Relaxed crystal structures

Ca4MgAu (F-43m), relaxed in r2SCAN:
{"group": "F-43m", "cell": {"a": 14.633}, "sites": [["Ca", "16e", 0.0969, 0.0969, 0.0969], ["Ca", "24f", 0.3094, 0, 0], ["Ca", "24g", 0.5556, 0.25, 0.25], ["Mg", "16e", 0.3273, 0.3273, 0.3273], ["Au", "16e", 0.8902, 0.8902, 0.8902]]}

MgAuZn2 (Cmcm), relaxed in r2SCAN:
{"group": "Cmcm", "cell": {"a": 4.177, "b": 9.019, "c": 7.377}, "sites": [["Mg", "4c", 0, 0.0675, 0.25], ["Au", "4c", 0, 0.7687, 0.25], ["Zn", "8f", 0, 0.3683, 0.0641]]}

Mg5Au4Zn4 (I4/m), relaxed in r2SCAN:
{"group": "I4/m", "cell": {"a": 10.853, "c": 3.939}, "sites": [["Mg", "2a", 0, 0, 0], ["Mg", "8h", 0.2936, 0.3679, 0], ["Au", "8h", 0.0595, 0.2399, 0], ["Zn", "8h", 0.1021, 0.5736, 0]]}

Mg5Au2Cd4 (Pbam), relaxed in r2SCAN:
{"group": "Pbam", "cell": {"a": 7.547, "b": 17.647, "c": 3.312}, "sites": [["Mg", "2a", 0, 0, 0], ["Mg", "4g", 0.1273, 0.4241, 0], ["Mg", "4g", 0.2464, 0.7192, 0], ["Au", "4h", 0.0429, 0.306, 0.5], ["Cd", "4h", 0.0692, 0.8525, 0.5], ["Cd", "4h", 0.209, 0.5673, 0.5]]}

Mg5Au2Cd4 (C2/m), relaxed in r2SCAN:
{"group": "C2/m", "cell": {"a": 19.098, "b": 3.284, "c": 7.437, "beta": 110.9}, "sites": [["Mg", "2a", 0, 0, 0], ["Mg", "4i", 0.0748, 0, 0.4761], ["Mg", "4i", 0.1696, 0, 0.9211], ["Cd", "4i", 0.2774, 0, 0.3509], ["Cd", "4i", 0.3645, 0, 0.7794], ["Au", "4i", 0.4556, 0, 0.2443]]}

CaMg2Au (Cmcm), relaxed in r2SCAN:
{"group": "Cmcm", "cell": {"a": 4.343, "b": 10.653, "c": 8.259}, "sites": [["Ca", "4c", 0, 0.0566, 0.25], ["Mg", "8f", 0, 0.345, 0.0571], ["Au", "4c", 0, 0.7687, 0.25]]}

Mg3Au2Sn (P4/mmm), relaxed in r2SCAN:
{"group": "P4/mmm", "cell": {"a": 3.258, "c": 11.04}, "sites": [["Mg", "1a", 0, 0, 0], ["Mg", "2g", 0, 0, 0.2961], ["Au", "2h", 0.5, 0.5, 0.1483], ["Sn", "1d", 0.5, 0.5, 0.5]]}

Mg3Au2Sn (P-3m1), relaxed in r2SCAN:
{"group": "P-3m1", "cell": {"a": 4.749, "c": 5.91}, "sites": [["Mg", "1b", 0, 0, 0.5], ["Mg", "2d", "1/3", "2/3", 0.7871], ["Au", "2d", "1/3", "2/3", 0.3087], ["Sn", "1a", 0, 0, 0]]}

MgAuCd2 (I4/mmm), relaxed in r2SCAN:
{"group": "I4/mmm", "cell": {"a": 4.232, "c": 8.54}, "sites": [["Mg", "2a", 0, 0, 0], ["Au", "2b", 0, 0, 0.5], ["Cd", "4d", 0, 0.5, 0.25]]}

MgAuZn2 (I4/mmm), relaxed in PBEsol:
{"group": "I4/mmm", "cell": {"a": 4.011, "c": 7.69}, "sites": [["Mg", "2a", 0, 0, 0], ["Au", "2b", 0, 0, 0.5], ["Zn", "4d", 0, 0.5, 0.25]]}

MgAuZn2 (P63mc), relaxed in PBEsol:
{"group": "P6_3mc", "cell": {"a": 4.343, "c": 8.19}, "sites": [["Mg", "2b", "1/3", "2/3", 0], ["Au", "2b", "1/3", "2/3", 0.339], ["Zn", "2a", 0, 0, 0.2651], ["Zn", "2b", "1/3", "2/3", 0.6626]]}
